Relaxed point defects in Mg2Ge2As3P (C2)

Each is one defect in a periodic cell, named by the atoms that it adds and removes. Nearby atoms may have rearranged, and its site needn't be the most stable one. Unless it was free, the lattice is the bulk crystal's, which may come from another functional.

One interstitial Ag atom (AgAs18Ge12Mg12P6, charge -1), relaxed in r2SCAN:
49
Lattice="-3.4533 8.8984 -5.2076 3.4533 8.8984 5.2076 5.5047 0 -10.4165" pbc="T T T"
As 3.165 7.3 -11.764
Mg 1.117 8.957 -11.214
Mg 3.61 11.863 -9.768
Mg 3.898 5.813 -9.636
Ag 1.765 7.38 -9.111
As 1.671 10.356 -8.97
As 1.703 4.485 -8.93
Ge 5.971 2.828 -8.475
Ge 6.008 8.84 -8.455
Ge 5.999 14.734 -8.444
P 4.072 1.604 -7.903
P 4.145 13.452 -7.861
P 4.088 7.703 -7.792
Ge 2.251 2.895 -7.195
Ge 2.298 14.752 -7.245
Ge 2.326 9.122 -6.869
As 6.396 4.376 -6.653
As 0.504 7.431 -6.727
As 6.667 10.362 -6.663
As 0.421 13.315 -6.686
Mg 4.457 5.982 -5.963
Mg -1.575 8.764 -5.993
Mg 4.817 12.014 -5.882
As 2.669 4.244 -5.22
As 2.758 15.991 -5.205
As 2.921 10.534 -4.958
Mg 0.852 6.035 -4.572
Mg 7.082 8.854 -4.58
Mg 0.66 11.757 -4.603
As -1.062 4.423 -3.816
As 5.063 7.388 -3.836
As -1.228 10.159 -3.814
Ge 3.249 2.914 -3.284
Ge 3.264 8.919 -3.186
Ge 2.963 14.564 -3.087
P 1.439 1.59 -2.61
P 1.402 7.586 -2.629
P 1.028 13.186 -2.623
Ge -0.41 2.88 -2.034
Ge -0.622 14.629 -1.953
Ge -0.486 8.792 -1.945
As 3.901 10.311 -1.318
Mg 1.978 6.003 -0.735
Mg 1.879 11.831 -0.703
As 0.185 4.181 -0.058
As 0.01 10.179 -0.009
As -0.018 16.028 -0.038
Mg 4.406 8.824 0.75
As 2.366 7.345 1.469

One interstitial Ag atom (AgAs18Ge12Mg12P6, atomic moments summing to 0.5 μB), relaxed in r2SCAN:
49
Lattice="-3.4533 8.8984 -5.2076 3.4533 8.8984 5.2076 5.5047 0 -10.4165" pbc="T T T"
As 3.156 7.32 -11.793
Mg 1.127 8.986 -11.257
As 5.485 16.061 -10.427
Mg 3.876 5.804 -9.692
Mg 3.618 11.861 -9.746
Ag 1.776 7.378 -9.182
As 1.674 4.447 -8.958
As 1.65 10.349 -8.992
Ge 5.991 2.86 -8.46
Ge 6.001 8.835 -8.458
Ge 5.993 14.733 -8.445
P 4.077 1.648 -7.911
P 4.099 7.634 -7.807
P 4.14 13.456 -7.842
Ge 2.244 2.901 -7.176
Ge 2.287 14.737 -7.234
Ge 2.295 9.01 -6.989
As 0.42 7.389 -6.666
As 6.634 10.342 -6.651
As 0.423 13.3 -6.655
As 6.48 4.388 -6.639
Mg 4.528 5.96 -5.937
Mg -1.603 8.836 -5.949
Mg 4.731 11.944 -5.897
As 2.705 4.247 -5.209
As 2.744 16.037 -5.219
As 2.849 10.383 -5.033
Mg 7.072 8.871 -4.555
Mg 0.861 5.981 -4.527
Mg 0.745 11.816 -4.533
As 5.08 7.378 -3.811
As -1.172 10.233 -3.792
Ge 3.234 2.908 -3.258
Ge 3.256 8.871 -3.187
Ge 3.065 14.631 -3.163
P 1.41 1.598 -2.612
P 1.392 7.57 -2.616
P 1.175 13.319 -2.583
Ge -0.449 2.87 -2.018
Ge -0.486 8.8 -1.954
Ge -0.574 14.692 -1.949
As 3.879 10.319 -1.35
Mg 1.956 5.98 -0.731
Mg 1.874 11.83 -0.682
As 0.165 4.178 -0.057
As -0.003 10.17 -0.006
Mg 4.368 8.859 0.74
As 2.372 13.305 1.41
As 2.358 7.35 1.451

One interstitial Ag atom (AgAs36Ge24Mg24P12, charge +1), relaxed in r2SCAN:
97
Lattice="-0.7009 8.8984 -10.4159 12.4113 -5.9322 -0.0012 -6.9066 -5.9322 -10.4153" pbc="T T T"
P -2.792 1.614 -18.221
P 3.457 -1.329 -18.129
Ge -4.65 2.874 -17.574
Ge 1.51 -0.04 -17.476
As -0.319 -1.559 -17.005
As -6.513 1.418 -17.042
Mg 3.926 -3.04 -16.278
Mg -2.288 -0.003 -16.321
As 2.039 -4.684 -15.618
As -4.152 -1.698 -15.63
As 2.067 1.312 -15.552
As -4.143 4.236 -15.623
Mg 0.195 -2.978 -14.889
Mg -6.006 0.003 -14.923
Mg 6.383 -0.033 -14.898
Mg 0.159 2.972 -14.883
As 4.424 -7.454 -14.242
As -1.783 -4.507 -14.221
As 4.389 -1.543 -14.204
As -1.803 1.42 -14.2
Ge -3.635 -3.042 -13.672
Ge 2.554 -6.014 -13.648
Ge 2.544 -0.072 -13.613
Ge -3.65 2.901 -13.648
P -5.477 -4.344 -13.05
P 0.672 -7.269 -13.032
P 6.881 -4.291 -13.046
P 0.679 -1.347 -13.007
P 6.86 1.596 -13.008
P 0.682 4.59 -13.005
Ge 5.073 -9.001 -12.486
Ge -1.202 -6.006 -12.4
Ge 5.013 -3.04 -12.385
Ge -1.192 -0.08 -12.38
Ge 4.999 2.881 -12.384
Ge -1.192 5.85 -12.381
As 3.159 -4.519 -11.83
As -3.058 -1.548 -11.839
As 3.155 1.418 -11.798
As -3.05 4.391 -11.821
Mg 1.071 -8.906 -11.175
Mg 7.447 -5.86 -11.164
Mg -5.016 -5.945 -11.131
Mg 1.191 -2.971 -11.121
Mg 7.384 -0.015 -11.114
Mg 1.173 2.957 -11.121
As 5.621 -7.634 -10.442
As -0.706 -4.642 -10.438
As 5.508 -1.698 -10.414
As -0.698 1.268 -10.415
As 5.49 4.223 -10.408
As -0.675 7.201 -10.417
Ag 3.487 -9.012 -9.805
Mg 3.646 -5.919 -9.7
Mg -2.565 -2.951 -9.708
Mg 3.645 -0.009 -9.683
Mg 9.851 2.901 -9.701
Mg -2.565 2.96 -9.705
Mg 3.621 5.924 -9.703
As -4.508 -4.533 -8.993
As 7.86 -4.499 -9.006
As 1.665 -1.543 -9
As 7.857 1.426 -8.993
As 1.654 4.386 -9
As 1.594 -7.421 -8.92
Ge 6.113 -8.976 -8.374
Ge -0.292 -5.936 -8.431
Ge 5.998 -3.04 -8.445
Ge -0.195 -0.077 -8.449
Ge 6.002 2.891 -8.433
Ge -0.203 5.849 -8.445
P 4.138 -4.316 -7.804
P -2.066 -1.34 -7.81
P 10.337 -1.345 -7.818
P 4.138 1.625 -7.799
Ge 8.486 -5.992 -7.195
Ge 2.265 -3.045 -7.183
Ge 8.467 -0.087 -7.183
Ge 2.261 2.887 -7.182
As 6.639 -7.446 -6.585
As 0.403 -4.502 -6.602
As 6.608 -1.545 -6.628
As 0.405 1.42 -6.63
Mg 4.635 -5.925 -5.908
Mg -1.582 -2.968 -5.923
Mg 10.845 -2.975 -5.936
Mg 4.635 -0.011 -5.92
As 8.958 -4.655 -5.221
As 2.771 -1.706 -5.211
Mg 7.08 -2.97 -4.504
Mg 0.897 -0.022 -4.528
As 5.115 -4.506 -3.78
As -1.078 -1.55 -3.797
Ge 9.415 -6.084 -3.31
Ge 3.25 -3.045 -3.233
As 10.089 -4.55 -1.516
As 3.865 -1.548 -1.414
